Relaxed point defects in AcB3C3 (Pm-3n)

Each is one defect in a periodic cell, named by the atoms that it adds and removes. Nearby atoms may have rearranged, and its site needn't be the most stable one. Unless it was free, the lattice is the bulk crystal's, which may come from another functional.

C in place of one Ac atom (Ac15B48C49, charge -4, atomic moments summing to 0.7 μB), loosely relaxed in r2SCAN:
112
Lattice="9.999 0 0 0 9.999 0 0 0 9.999" pbc="T T T"
Ac 4.983 0.03 0.005
B 7.496 3.72 0.008
C 1.236 7.492 0.005
C 3.75 7.471 0.001
C 8.739 7.546 0.012
B 2.434 8.634 0.024
B 7.583 8.806 0.004
B 2.192 0.586 0.1
Ac 9.951 5.005 0.059
C 1.134 1.605 0.242
B 9.868 1.73 0.989
B 4.987 2.56 1.218
C 2.491 4.99 1.234
C 7.479 4.983 1.248
B 4.99 7.49 1.247
B 9.988 7.582 1.211
C 7.518 9.984 1.255
C 2.482 9.733 1.362
Ac 2.414 2.436 2.343
C 9.936 1.147 2.493
C 4.959 1.232 2.481
Ac 7.559 2.482 2.456
C 5.016 3.742 2.509
B 3.738 4.966 2.487
B 6.256 4.992 2.508
C 4.992 6.236 2.49
C 9.98 6.249 2.505
Ac 2.464 7.425 2.518
Ac 7.519 7.497 2.471
C 5.008 8.721 2.52
C 9.974 8.712 2.505
B 1.2 9.897 2.475
B 3.735 9.922 2.519
B 8.752 9.947 2.455
B 6.24 9.981 2.492
B 1.201 4.975 2.568
B 8.777 4.99 2.582
C 9.99 3.871 2.742
B 4.976 2.487 3.71
B 9.985 2.526 3.722
B 5.004 7.483 3.747
C 2.51 4.983 3.75
C 7.472 5.018 3.762
B 9.976 7.494 3.755
C 2.497 9.967 3.772
C 7.458 9.969 3.753
Ac 9.981 0.003 5.011
B 2.504 1.23 4.974
B 7.473 1.233 4.985
C 1.249 2.488 4.965
C 3.746 2.487 4.967
C 6.241 2.488 4.98
C 8.722 2.485 4.982
B 2.491 3.716 4.96
B 7.485 3.745 4.988
Ac 4.995 4.982 4.985
Ac 9.988 5.029 5.046
B 2.509 6.228 5.008
B 7.47 6.26 5.011
C 1.241 7.496 5.006
C 3.749 7.48 5.011
C 6.238 7.495 5.002
C 8.732 7.497 5.013
B 2.503 8.742 5.007
B 7.47 8.746 4.999
Ac 4.991 9.992 4.989
C 7.474 0 6.237
B 5 2.49 6.232
B 9.979 2.506 6.205
C 2.503 4.988 6.236
C 7.474 5.025 6.242
C 2.518 9.976 6.243
B 5.003 7.488 6.252
B 9.984 7.512 6.272
C 9.92 3.79 7.411
C 4.984 1.23 7.489
C 0.008 1.277 7.507
Ac 2.521 2.425 7.477
Ac 7.498 2.466 7.505
C 5.017 3.752 7.473
B 1.233 5.002 7.489
B 3.751 5.008 7.477
B 6.255 5.003 7.48
B 8.724 5.019 7.471
C 5 6.251 7.48
C 9.978 6.266 7.504
Ac 2.457 7.493 7.507
Ac 7.527 7.538 7.537
C 5.004 8.737 7.497
B 3.753 9.95 7.502
B 6.247 9.987 7.5
B 8.819 0.015 7.609
C 9.993 8.763 7.552
B 1.185 9.98 7.603
B 9.957 2.591 8.622
C 2.52 5.035 8.7
C 7.497 4.989 8.74
B 4.994 7.494 8.75
C 2.468 9.861 8.723
C 7.523 9.988 8.743
B 4.994 2.55 8.768
B 9.991 7.587 8.819
C 1.224 2.849 9.569
B 2.525 3.782 9.862
B 7.565 1.168 9.969
C 8.752 2.393 9.96
C 6.251 2.493 9.986
C 3.839 2.688 9.977
Ac 5.012 5.028 9.987
B 2.486 6.229 9.989
B 7.495 6.26 9.998
C 6.241 7.496 9.992

C in place of one Ac atom (Ac15B48C49, charge -6, atomic moments summing to 0.7 μB), loosely relaxed in r2SCAN:
112
Lattice="9.999 0 0 0 9.999 0 0 0 9.999" pbc="T T T"
C 0.312 0.128 0.019
B 1.834 0.943 0.004
C 3.918 2.741 0.006
B 7.533 3.708 0.011
Ac 5.102 4.989 0.009
B 7.544 6.237 0.031
C 3.907 7.255 0.001
C 1.223 7.501 0.007
C 8.736 7.468 0.029
Ac 0.047 4.903 0.098
B 1.68 9.144 0.079
B 0.097 1.736 0.698
B 5.047 2.558 1.23
B 5.04 7.44 1.213
B 0.038 7.496 1.219
C 7.619 9.984 1.169
C 2.429 0.026 1.331
C 2.54 5.004 1.252
C 7.533 4.969 1.272
B 9.329 9.955 1.611
C 0.137 1.257 2.358
Ac 7.686 2.383 2.425
Ac 2.464 2.518 2.357
Ac 2.53 7.52 2.394
C 0.108 8.7 2.397
B 1.273 0 2.493
B 3.776 0.015 2.502
B 6.309 0.011 2.51
C 5.021 1.263 2.482
C 5.08 3.759 2.524
B 3.787 5.008 2.5
B 6.319 4.994 2.535
C 5.073 6.247 2.509
C 0.012 6.264 2.512
Ac 7.59 7.609 2.481
C 5.026 8.754 2.494
B 1.234 5.017 2.608
B 8.793 5.006 2.601
C 0.02 3.908 2.783
C 2.509 0.001 3.744
B 0.042 2.549 3.706
B 5.043 2.514 3.707
B 0.022 7.521 3.741
B 5.038 7.491 3.728
C 2.529 5.034 3.763
C 7.503 5.03 3.781
C 7.296 0.005 3.877
Ac 0.004 0.012 4.996
Ac 5.008 0.01 4.982
B 2.555 1.238 4.973
B 7.449 1.226 4.988
C 1.266 2.497 4.976
C 3.759 2.526 4.974
C 6.256 2.512 4.988
C 8.755 2.501 4.982
B 2.511 3.749 4.992
B 7.516 3.753 4.983
Ac 5.005 4.999 4.992
B 2.522 6.279 5.013
B 7.496 6.267 5.007
C 1.256 7.526 5.004
C 3.763 7.485 4.998
C 6.25 7.502 5.014
C 8.755 7.515 5.014
B 2.561 8.77 4.995
B 7.458 8.782 5.012
Ac 0.016 5.052 5.075
C 2.715 0.001 6.095
B 4.975 2.513 6.245
B 9.975 2.492 6.234
C 2.513 5.013 6.259
C 7.517 5.006 6.253
B 4.97 7.494 6.265
B 9.973 7.537 6.298
C 7.492 9.994 6.256
B 3.692 9.994 7.429
C 4.953 1.248 7.489
C 9.851 1.307 7.544
Ac 2.452 2.374 7.538
Ac 7.455 2.479 7.496
C 5.014 3.756 7.477
C 9.989 3.758 7.481
B 1.267 5.008 7.519
B 3.742 5.008 7.499
B 6.258 4.992 7.473
B 8.762 4.998 7.512
C 5.013 6.237 7.478
C 9.992 6.252 7.53
Ac 7.475 7.499 7.539
C 4.949 8.747 7.491
B 6.182 9.983 7.517
Ac 2.407 7.637 7.614
C 9.836 8.701 7.629
B 8.677 9.991 7.575
B 0.587 0.021 8.286
C 2.263 0.004 8.707
B 9.937 2.481 8.692
C 2.518 5.008 8.733
C 7.432 9.973 8.717
B 5.005 2.555 8.779
C 7.529 4.975 8.758
B 4.996 7.434 8.785
B 9.922 7.502 8.82
B 7.523 1.171 9.923
C 8.742 2.364 9.906
C 1.324 2.515 9.86
Ac 4.794 0.003 9.986
C 6.291 2.452 9.988
B 2.582 3.746 9.957
B 2.556 6.264 9.986
C 6.281 7.523 9.997
B 7.548 8.77 9.974

C in place of one B atom (Ac16B47C49, charge +1), relaxed in r2SCAN:
112
Lattice="9.999 0 0 0 9.999 0 0 0 9.999" pbc="T T T"
B 7.499 1.25 0
B 2.476 1.258 0.005
C 3.743 2.49 0.013
C 8.753 2.485 0.009
B 7.498 3.748 0.003
B 7.5 6.25 0.005
C 3.743 7.503 0.013
C 8.752 7.508 0.008
B 2.476 8.74 0.002
B 7.496 8.747 -0.001
B 0.023 2.493 1.239
B 4.998 2.497 1.247
C 2.499 5.002 1.247
B 0.021 7.505 1.238
B 4.996 7.499 1.248
C 2.452 0.002 1.293
C 7.506 0.002 1.252
C 7.502 5.002 1.25
C 1.25 0 2.498
B 3.75 0 2.497
B 8.748 0.001 2.497
C 0.047 1.205 2.495
C 4.991 1.245 2.495
Ac 2.517 2.529 2.498
Ac 7.498 2.503 2.498
C 0.003 3.735 2.502
C 5.006 3.748 2.501
B 1.248 4.998 2.499
B 3.757 4.999 2.497
B 6.252 4.999 2.501
B 8.749 5.001 2.497
C 4.999 6.249 2.496
C 9.997 6.265 2.495
Ac 2.515 7.469 2.497
Ac 7.491 7.494 2.499
C 0.051 8.794 2.499
C 4.997 8.753 2.501
B 6.249 9.997 2.5
B 5.002 2.498 3.749
C 2.494 4.996 3.749
C 7.498 4.997 3.748
B 5.001 7.502 3.749
C 2.449 9.997 3.702
C 7.502 9.995 3.743
B 0.023 2.494 3.757
B 0.023 7.508 3.757
Ac 9.982 0.001 5.026
B 7.5 1.25 4.997
B 2.478 1.259 4.991
C 1.25 2.507 4.998
C 3.745 2.489 4.988
C 6.25 2.501 4.994
C 8.754 2.484 4.993
B 7.5 3.748 4.991
B 2.499 3.753 4.998
Ac 5 5 5
Ac 9.998 5 5.003
B 2.499 6.247 4.998
B 7.501 6.25 4.996
C 1.25 7.498 4.997
C 3.744 7.503 4.988
C 6.249 7.503 4.994
C 8.753 7.509 4.994
B 2.476 8.74 4.989
B 7.497 8.748 4.994
Ac 5.005 9.998 5.001
C 2.501 0.002 6.232
C 7.498 0.002 6.247
B 4.998 2.494 6.247
C 2.505 5.002 6.248
C 7.506 5.001 6.247
B 0 7.498 6.25
B 4.997 7.502 6.247
B 0 2.5 6.25
B 3.749 0 7.496
B 8.741 0.001 7.496
C 4.995 1.248 7.494
C 9.997 1.251 7.494
Ac 2.502 2.503 7.497
Ac 7.498 2.5 7.497
C 0.001 3.748 7.501
C 4.997 3.747 7.501
B 1.249 4.999 7.498
B 3.748 5.001 7.498
B 6.249 4.997 7.499
B 8.749 4.999 7.497
C 9.992 6.249 7.495
C 4.992 6.25 7.495
Ac 2.5 7.493 7.497
Ac 7.498 7.496 7.497
C 0.004 8.748 7.5
C 5 8.748 7.5
B 1.25 9.998 7.497
B 6.245 9.996 7.498
B 0 2.5 8.744
B 4.997 2.494 8.748
C 2.497 4.997 8.748
C 7.499 4.996 8.75
B 0 7.499 8.744
B 4.998 7.504 8.749
C 7.492 9.995 8.748
C 2.495 9.996 8.761
Ac 5.001 -0.001 9.992
Ac 9.98 0 9.967
C 1.249 2.506 9.99
C 6.248 2.5 9.996
B 2.497 3.753 9.996
Ac 4.999 5 9.996
Ac 9.994 4.999 9.994
B 2.498 6.246 9.997
C 1.249 7.499 9.989
C 6.248 7.502 9.997

Ac in place of one C atom (Ac17B48C47, charge +1, atomic moments summing to 1.4 μB), loosely relaxed in r2SCAN:
112
Lattice="9.999 0 0 0 9.999 0 0 0 9.999" pbc="T T T"
Ac 4.933 0.074 0.049
B 7.488 1.259 0.009
Ac 1.587 1.828 0.012
C 6.286 2.506 0.006
C 8.822 2.511 0.006
C 3.882 2.871 0.013
B 2.342 9.667 0.316
B 0.004 7.405 1.227
B 4.992 7.52 1.244
C 7.46 0.026 1.266
B 4.996 2.619 1.261
C 7.526 5.01 1.255
C 2.54 5.06 1.262
B 9.762 2.549 1.545
C 2.638 0.244 1.643
Ac 2.513 7.632 2.413
B 6.252 0.028 2.528
B 8.728 0.027 2.522
C 9.934 1.274 2.546
C 5.018 3.817 2.534
B 6.257 5.041 2.517
B 8.731 5.03 2.507
B 1.249 5.063 2.496
B 3.774 5.079 2.486
C 5.014 6.297 2.497
C 9.996 6.267 2.488
Ac 7.494 7.517 2.511
C 0.019 8.77 2.49
C 5.015 8.786 2.527
B 1.268 0.094 2.562
B 3.833 0.089 2.644
C 5.026 1.313 2.58
Ac 7.404 2.535 2.553
C 9.946 3.795 2.563
Ac 2.578 2.644 2.7
C 2.489 5.08 3.745
B 0.012 7.526 3.722
B 5.006 7.539 3.741
C 7.488 0.007 3.763
B 5.026 2.537 3.802
B 9.961 2.528 3.792
C 7.48 5.038 3.752
C 2.503 0.044 3.866
B 2.489 6.283 4.931
Ac 5.012 0.005 5.046
Ac 9.983 0.001 5.01
B 2.487 1.245 5.038
B 7.491 1.257 5.004
C 1.224 2.538 5.004
C 3.762 2.539 5.02
C 6.236 2.531 5.02
C 8.722 2.516 5.009
B 7.485 3.787 5.01
B 2.481 3.851 5
Ac 5.008 5.056 4.98
Ac 9.954 5.051 4.968
B 7.48 6.28 4.988
C 1.242 7.527 4.957
C 3.753 7.526 4.968
C 6.251 7.525 4.987
C 8.736 7.521 4.982
B 2.493 8.776 5.001
B 7.487 8.765 4.995
B 4.993 2.536 6.239
B 9.956 2.529 6.212
C 2.49 5.023 6.205
C 7.482 5.028 6.221
B 5.016 7.514 6.227
B 9.976 7.503 6.215
C 2.487 0.021 6.301
C 7.478 0.018 6.251
Ac 2.532 2.586 7.317
Ac 2.509 7.426 7.334
C 9.924 3.783 7.407
B 1.219 5.011 7.449
B 8.716 5.011 7.441
C 9.966 6.231 7.427
B 6.209 0.001 7.524
B 8.702 0.007 7.473
C 4.94 1.262 7.538
C 9.932 1.253 7.493
Ac 7.393 2.508 7.467
C 5.014 3.784 7.473
B 3.789 5.018 7.479
B 6.256 5.018 7.453
C 5.025 6.256 7.451
Ac 7.482 7.502 7.468
C 4.999 8.743 7.488
C 9.98 8.724 7.466
B 1.249 9.943 7.543
B 3.731 9.952 7.528
B 9.777 2.552 8.443
C 2.551 5.025 8.688
C 7.519 4.999 8.722
B 9.989 7.375 8.663
B 4.99 7.497 8.708
C 2.506 9.696 8.721
C 7.432 9.994 8.738
B 4.984 2.596 8.765
B 2.454 8.241 9.752
B 2.515 6.186 9.945
C 1.16 7.282 9.872
C 3.792 7.365 9.929
B 7.533 3.751 9.997
B 2.809 4.065 9.983
Ac 0.021 4.918 9.968
Ac 5.166 5.111 9.987
B 7.525 6.249 9.996
C 8.704 7.412 9.985
C 6.239 7.525 9.986
B 7.387 8.718 9.986
Ac 9.704 9.665 9.961

Ac in place of one C atom (Ac17B48C47, charge +3), loosely relaxed in r2SCAN:
112
Lattice="9.999 0 0 0 9.999 0 0 0 9.999" pbc="T T T"
B 7.517 1.265 0.002
C 6.242 2.494 0
B 7.495 6.245 -0.001
C 8.727 7.446 -0.001
Ac 1.251 2.246 0.235
B 4.968 2.491 1.23
C 2.555 5.002 1.241
C 2.589 9.972 1.189
C 7.515 0.002 1.26
C 7.496 4.997 1.265
B 0.015 7.467 1.295
B 4.998 7.492 1.259
B 9.573 2.605 1.639
B 1.244 0.035 2.462
B 8.726 0.017 2.499
C 4.972 1.235 2.493
C 9.901 1.305 2.521
C 4.977 3.771 2.512
B 1.216 4.989 2.509
B 3.762 5.016 2.494
B 6.227 5.023 2.513
B 8.693 5.026 2.541
C 4.995 6.259 2.499
C 9.996 6.262 2.498
Ac 2.514 7.494 2.501
Ac 7.489 7.498 2.529
C 5.002 8.745 2.498
C 0.02 8.767 2.487
B 3.762 9.995 2.478
B 6.244 9.984 2.509
Ac 7.293 2.512 2.579
C 9.876 3.813 2.615
Ac 2.633 2.535 2.784
C 2.469 0.009 3.727
B 0.015 7.515 3.747
B 4.997 7.503 3.742
C 7.486 9.997 3.749
B 4.995 2.501 3.823
B 9.939 2.529 3.81
C 2.468 5.01 3.754
C 7.458 5.028 3.764
B 2.473 1.201 5.026
B 7.488 1.236 5.001
C 1.223 2.519 5.031
C 3.757 2.496 5.047
C 6.215 2.504 5.019
C 8.712 2.499 5.003
B 2.463 3.816 5.041
B 7.478 3.781 5.003
Ac 4.99 5.038 5.003
Ac 9.954 5.039 5.014
B 2.477 6.257 4.988
B 7.47 6.264 4.994
C 1.245 7.508 4.986
C 3.74 7.501 4.983
C 6.244 7.51 4.983
C 8.746 7.511 4.993
B 2.473 8.747 4.979
B 7.49 8.752 4.991
Ac 4.997 9.965 4.994
Ac 9.974 9.992 5.002
B 4.99 2.495 6.247
B 9.957 2.512 6.227
C 2.487 5.011 6.247
C 7.47 5.023 6.236
B 0.011 7.506 6.237
B 5.016 7.5 6.23
C 2.491 9.996 6.232
C 7.492 9.994 6.234
Ac 2.542 2.505 7.411
Ac 7.378 2.507 7.432
C 9.918 3.774 7.446
B 8.725 -0.001 7.477
C 4.991 1.229 7.495
C 9.932 1.253 7.494
C 4.99 3.76 7.499
B 1.243 4.998 7.496
B 3.779 5.018 7.489
B 6.242 5.012 7.482
B 8.706 5.006 7.474
C 0 6.247 7.484
C 5.015 6.257 7.471
Ac 2.531 7.482 7.457
Ac 7.497 7.489 7.455
C 0.021 8.74 7.484
C 5.03 8.729 7.466
B 1.272 9.987 7.505
B 3.794 9.954 7.468
B 6.259 9.98 7.471
B 9.69 2.543 8.484
B 4.996 2.499 8.749
C 2.567 5.047 8.721
C 7.495 4.994 8.733
B 0.023 7.452 8.677
B 5.008 7.49 8.713
C 2.614 9.882 8.683
C 7.509 9.982 8.722
B 2.92 0.862 9.891
C 3.782 2.497 9.97
C 8.701 2.524 9.991
B 7.489 3.743 9.993
B 2.793 4.009 9.952
Ac 5.109 5.059 9.988
Ac 9.94 5.09 9.987
B 2.529 6.267 9.983
C 1.265 7.463 9.975
C 3.775 7.491 9.995
C 6.272 7.473 9.99
B 2.549 8.686 9.965
B 7.491 8.669 9.992
Ac 9.854 9.7 9.958
Ac 5.194 9.913 9.982

Ac in place of one C atom (Ac17B48C47, charge +5), loosely relaxed in r2SCAN:
112
Lattice="9.999 0 0 0 9.999 0 0 0 9.999" pbc="T T T"
Ac 0.985 2.435 0.524
C 7.515 0.02 1.223
B 5.006 2.579 1.22
C 2.61 5.04 1.222
C 7.54 5.01 1.222
B 5.003 7.529 1.239
B 0.017 7.489 1.26
C 2.56 9.887 1.304
C 0.04 3.932 2.342
C 0.049 1.046 2.398
Ac 7.51 2.511 2.439
B 1.247 5.02 2.443
B 6.27 0.012 2.48
C 5.014 1.243 2.473
C 5.06 3.78 2.507
B 3.799 5.012 2.474
B 6.286 5.005 2.496
B 8.774 5.036 2.471
C 0.017 6.276 2.459
C 5.021 6.266 2.479
Ac 2.523 7.446 2.523
Ac 7.485 7.496 2.497
C 0.004 8.705 2.477
C 5.008 8.757 2.49
B 1.228 9.937 2.502
B 3.776 9.971 2.502
B 8.764 9.972 2.493
B 0.063 2.501 2.82
Ac 2.8 2.517 2.78
C 7.507 0.006 3.733
C 2.476 4.985 3.74
C 7.521 4.995 3.731
B 0 7.493 3.711
B 5.004 7.507 3.729
C 2.471 9.99 3.749
B 5.08 2.511 3.783
B 9.882 2.491 4.39
B 7.471 1.233 5.009
C 6.227 2.497 4.97
B 7.472 3.772 5.004
Ac 5 5.037 4.98
Ac 9.973 5.088 4.972
B 2.484 6.228 4.976
B 7.486 6.254 4.971
C 1.248 7.495 4.964
C 3.746 7.491 4.973
C 6.24 7.51 4.966
C 8.726 7.492 4.972
B 2.491 8.739 4.97
B 7.474 8.75 4.97
Ac 9.967 9.885 4.996
Ac 5.003 9.971 4.983
B 2.468 1.206 5.055
C 3.749 2.502 5.055
B 2.468 3.778 5.062
C 1.248 2.499 5.17
C 8.661 2.482 5.241
C 7.455 0.002 6.228
B 4.945 2.507 6.228
C 2.485 5 6.235
C 7.466 5.018 6.216
B 4.995 7.502 6.213
B 9.989 7.488 6.219
C 2.486 9.987 6.226
B 9.948 2.49 6.369
Ac 7.274 2.51 7.412
C 0.002 6.259 7.442
Ac 2.523 7.447 7.402
Ac 7.471 7.505 7.435
C 9.989 8.72 7.438
B 1.214 9.948 7.44
B 3.75 9.973 7.443
B 8.692 0.001 7.466
C 4.927 1.237 7.495
C 9.947 1.204 7.49
Ac 2.513 2.497 7.525
C 4.966 3.784 7.472
C 9.946 3.777 7.475
B 1.243 5 7.463
B 3.761 5.001 7.474
B 6.232 5.043 7.455
B 8.705 5.008 7.459
C 4.995 6.27 7.462
C 4.977 8.751 7.472
B 6.214 9.974 7.473
B 9.625 2.502 8.395
B 0.015 7.489 8.636
C 2.438 9.848 8.63
C 2.52 5.034 8.723
C 7.491 5.039 8.69
B 4.991 7.526 8.702
C 7.462 9.969 8.698
B 4.949 2.581 8.763
C 8.627 2.514 9.625
B 7.508 1.274 9.901
B 7.518 3.765 9.897
Ac 9.923 5.187 9.905
B 2.516 8.561 9.948
Ac 9.817 9.767 9.92
Ac 5.103 0.034 9.978
B 2.532 0.379 9.959
C 6.23 2.526 9.989
C 3.806 2.798 9.998
B 2.878 4.083 9.976
Ac 5.18 5.128 9.974
B 2.531 6.259 9.964
B 7.501 6.307 9.964
C 1.265 7.485 9.964
C 3.768 7.496 9.96
C 6.257 7.54 9.977
C 8.725 7.49 9.956
B 7.456 8.726 9.963

Ac in place of one C atom (Ac17B48C47, charge -1), loosely relaxed in r2SCAN:
112
Lattice="9.999 0 0 0 9.999 0 0 0 9.999" pbc="T T T"
B 2.765 0.927 0.033
C 6.228 2.484 0.004
Ac 4.974 4.945 0.031
B 7.408 6.264 0.045
C 1.243 7.518 0.036
C 3.763 7.489 0.025
C 6.249 7.473 0.031
B 2.53 8.714 0.03
B 7.52 8.726 0.041
Ac 5.12 9.884 0.006
Ac 9.996 9.908 0.047
B 7.503 1.245 0.105
B 7.476 3.731 0.114
Ac 9.831 5.202 0.148
B 2.498 6.35 0.068
C 8.727 7.542 0.051
B 2.434 4.392 0.15
C 8.617 2.472 0.345
B 4.966 2.397 1.219
C 7.443 5.014 1.319
B 5.001 7.473 1.297
B 9.996 7.527 1.341
C 2.584 9.887 1.279
C 7.484 9.961 1.287
C 2.504 5.249 1.408
B 9.709 2.476 1.537
Ac 2.453 2.535 2.283
C 4.989 1.206 2.504
C 9.939 1.191 2.533
C 4.94 3.757 2.511
B 6.214 5.004 2.543
C -0.001 8.719 2.522
C 5.022 8.709 2.538
B 3.78 9.944 2.502
B 6.242 9.94 2.53
B 1.269 9.965 2.505
B 8.713 9.978 2.518
Ac 7.336 2.482 2.607
C 9.945 3.773 2.558
B 8.708 4.983 2.602
B 1.243 5.06 2.573
B 3.765 5.06 2.563
C 5.016 6.251 2.557
C 9.962 6.258 2.6
Ac 2.525 7.519 2.581
Ac 7.479 7.473 2.557
B 4.943 2.489 3.722
B 9.986 2.453 3.679
C 2.523 9.946 3.725
C 2.496 5.005 3.787
C 7.462 4.984 3.805
B 9.983 7.438 3.789
B 5.019 7.483 3.792
C 7.464 9.945 3.764
B 2.511 1.19 4.823
C 1.34 2.389 4.753
C 8.715 2.422 4.884
C 3.771 2.468 4.864
B 2.49 3.708 4.872
Ac 9.982 9.85 4.933
B 7.506 1.208 5.006
C 6.265 2.495 5.043
B 7.498 3.735 5.032
Ac 4.991 4.996 5.031
B 2.488 6.227 5.036
B 7.482 6.234 5.044
C 1.245 7.465 5.028
C 3.757 7.481 5.03
C 6.244 7.483 5.033
C 8.729 7.471 5.035
B 2.515 8.733 5.011
B 7.469 8.719 5.022
Ac 5.012 9.974 4.995
Ac 9.983 4.912 5.138
B 0.067 2.259 5.753
B 5.133 2.48 6.247
C 2.521 9.962 6.214
C 7.493 9.972 6.244
C 2.475 5.007 6.278
C 7.475 5.017 6.294
B 5.003 7.484 6.267
B 9.981 7.505 6.281
Ac 2.771 2.446 7.133
C 9.983 1.203 7.22
B 0.157 2.773 7.214
B 1.246 0.036 7.445
B 8.747 0.012 7.446
B 6.282 0.003 7.49
C 5.078 1.215 7.478
C 5.016 3.743 7.524
B 3.746 5.03 7.522
B 6.227 5.008 7.539
C 4.994 6.243 7.511
C 9.957 6.373 7.546
Ac 2.501 7.516 7.502
Ac 7.472 7.529 7.515
C 5.023 8.725 7.509
C 0.005 8.797 7.511
B 3.794 9.951 7.499
Ac 7.583 2.532 7.587
B 1.2 5.085 7.603
B 8.657 5.129 7.593
C 9.86 4.135 7.728
C 2.492 5.097 8.743
C 2.554 9.965 8.723
C 7.548 0.017 8.76
B 4.997 2.414 8.77
C 7.431 5.058 8.818
B 4.994 7.463 8.761
B 9.994 7.553 8.757
Ac 1.02 2.642 9.398
C 3.803 2.191 9.991

Ac in place of one C atom (Ac17B48C47, charge -3, atomic moments summing to 1.3 μB), relaxed in r2SCAN:
112
Lattice="9.999 0 0 0 9.999 0 0 0 9.999" pbc="T T T"
B 2.786 0.86 0.028
C 6.277 2.51 0.046
Ac 9.749 5.235 0.091
B 7.377 6.279 0.079
C 3.727 7.516 0.14
C 6.199 7.461 0.058
C 8.659 7.561 0.127
B 2.486 8.707 0.098
B 7.495 8.736 0.096
B 7.51 1.272 0.17
B 7.448 3.77 0.152
C 1.137 7.598 0.184
Ac 9.976 9.959 0.172
B 2.401 6.547 0.293
C 8.636 2.544 0.373
B 4.985 2.341 1.127
C 7.38 5.064 1.321
C 2.412 5.241 1.278
B 4.951 7.502 1.332
C 2.56 9.911 1.306
B 9.934 7.593 1.394
C 7.45 9.99 1.354
B 9.677 2.562 1.545
Ac 2.362 2.679 2.108
C 4.972 1.235 2.42
C 4.899 3.825 2.422
B 3.741 0.053 2.505
C 9.876 3.876 2.512
B 1.167 5.139 2.485
B 3.702 5.116 2.48
B 6.168 5.067 2.486
C 4.963 6.291 2.535
B 6.189 0.004 2.572
B 8.686 0.039 2.634
B 1.183 0.093 2.571
C 9.896 1.276 2.562
B 8.633 5.055 2.552
C 9.913 6.352 2.561
Ac 7.42 7.55 2.593
C 4.975 8.777 2.612
C 9.94 8.811 2.648
Ac 7.299 2.522 2.674
Ac 2.474 7.653 2.684
B 4.685 2.526 3.342
C 2.466 0.285 3.614
B 9.942 2.591 3.631
C 2.447 5.104 3.636
C 7.419 5.046 3.784
B 4.969 7.5 3.846
B 9.922 7.572 3.821
C 7.445 0.034 3.852
B 2.452 1.578 4.404
C 3.624 2.586 4.406
C 1.297 2.678 4.649
B 2.504 3.811 4.687
C 8.749 2.583 4.861
Ac 5.043 4.856 4.961
Ac 9.943 5.173 4.965
B 2.516 6.165 4.976
C 8.681 7.567 5.043
Ac 4.946 0.045 5.119
Ac 0.144 0.075 5.147
B 7.574 1.273 5.107
B 7.532 3.786 5.083
B 7.432 6.3 5.057
C 1.194 7.437 5.099
C 3.718 7.385 5.065
C 6.188 7.524 5.076
B 7.504 8.807 5.064
C 6.486 2.499 5.325
B 2.458 8.407 5.34
B 0.096 2.739 5.697
C 2.618 4.828 6.049
C 7.647 0.031 6.322
C 7.5 5.053 6.277
B 4.883 7.402 6.301
B 9.868 7.497 6.372
C 2.425 9.451 6.466
B 5.644 2.469 6.56
Ac 3.063 2.125 6.949
B 0.423 2.221 7.122
C 0.148 3.799 7.145
B 1.601 4.453 7.225
B 3.915 4.807 7.387
C 5.176 3.669 7.504
B 6.308 4.955 7.54
B 8.73 5.099 7.488
C 5 6.135 7.527
Ac 7.331 7.545 7.543
C 4.691 8.483 7.546
B 6.655 0.242 7.563
C 5.6 1.321 7.585
C 9.677 6.368 7.586
C 9.963 8.65 7.611
B 3.469 9.394 7.575
B 1.254 9.775 7.644
B 8.813 9.898 7.627
Ac 7.939 2.577 7.721
Ac 2.296 7.055 7.716
C 0.068 0.924 7.767
C 2.663 4.519 8.341
B 5.16 2.382 8.772
C 7.473 4.99 8.814
B 4.869 7.398 8.795
B 9.836 7.522 8.819
C 2.52 9.818 8.809
C 7.59 9.952 8.868
Ac 1.225 2.728 9.304
B 2.285 5.033 9.719
C 3.868 2.112 9.93
Ac 5.13 9.842 9.875
Ac 4.879 4.906 9.976
